Relaxed crystal structures

BaTh2S4 (I-42d), relaxed in r2SCAN:
{"group": "I-42d", "cell": {"a": 8.766, "c": 8.878}, "sites": [["Ba", "4a", 0, 0, 0], ["Th", "8d", 0.3873, 0.25, 0.125], ["S", "16e", 0.0781, 0.3313, 0.9361]]}

CaTh2S4 (I-42d), relaxed in r2SCAN:
{"group": "I-42d", "cell": {"a": 8.426, "c": 8.773}, "sites": [["Ca", "4a", 0, 0, 0], ["Th", "8d", 0.3876, 0.25, 0.125], ["S", "16e", 0.077, 0.3171, 0.948]]}

La2AcS4 (I-42d), relaxed in r2SCAN:
{"group": "I-42d", "cell": {"a": 8.854, "c": 8.889}, "sites": [["Ac", "4a", 0, 0, 0], ["La", "8d", 0.3828, 0.25, 0.125], ["S", "16e", 0.0758, 0.3261, 0.9466]]}

Y2ThS4 (Cmmm), relaxed in r2SCAN:
{"group": "Cmmm", "cell": {"a": 7.743, "b": 11.092, "c": 4.014}, "sites": [["Th", "2a", 0, 0, 0], ["Y", "4f", 0.25, 0.25, 0.5], ["S", "4h", 0.2532, 0, 0.5], ["S", "4i", 0, 0.2561, 0]]}

Y2MnS4 (Fd-3m), relaxed in r2SCAN:
{"group": "Fd-3m", "origin": 2, "cell": {"a": 11.089}, "sites": [["Mn", "8a", 0.125, 0.125, 0.125], ["Y", "16d", 0.5, 0.5, 0.5], ["S", "32e", 0.2533, 0.2533, 0.2533]]}

Y2ThS4 (P4/mmm), relaxed in r2SCAN:
{"group": "P4/mmm", "cell": {"a": 5.536, "c": 5.601}, "sites": [["Th", "1c", 0.5, 0.5, 0], ["Y", "2e", 0, 0.5, 0.5], ["S", "1d", 0.5, 0.5, 0.5], ["S", "1b", 0, 0, 0.5], ["S", "2f", 0, 0.5, 0]]}

Gd2YS4 (P4/mmm), relaxed in r2SCAN:
{"group": "P4/mmm", "cell": {"a": 5.53, "c": 5.523}, "sites": [["Y", "1c", 0.5, 0.5, 0], ["Gd", "2e", 0, 0.5, 0.5], ["S", "1d", 0.5, 0.5, 0.5], ["S", "1b", 0, 0, 0.5], ["S", "2f", 0, 0.5, 0]]}

YTh2S4 (P4/mmm), relaxed in r2SCAN:
{"group": "P4/mmm", "cell": {"a": 5.639, "c": 5.578}, "sites": [["Y", "1c", 0.5, 0.5, 0], ["Th", "2e", 0, 0.5, 0.5], ["S", "1d", 0.5, 0.5, 0.5], ["S", "1b", 0, 0, 0.5], ["S", "2f", 0, 0.5, 0]]}
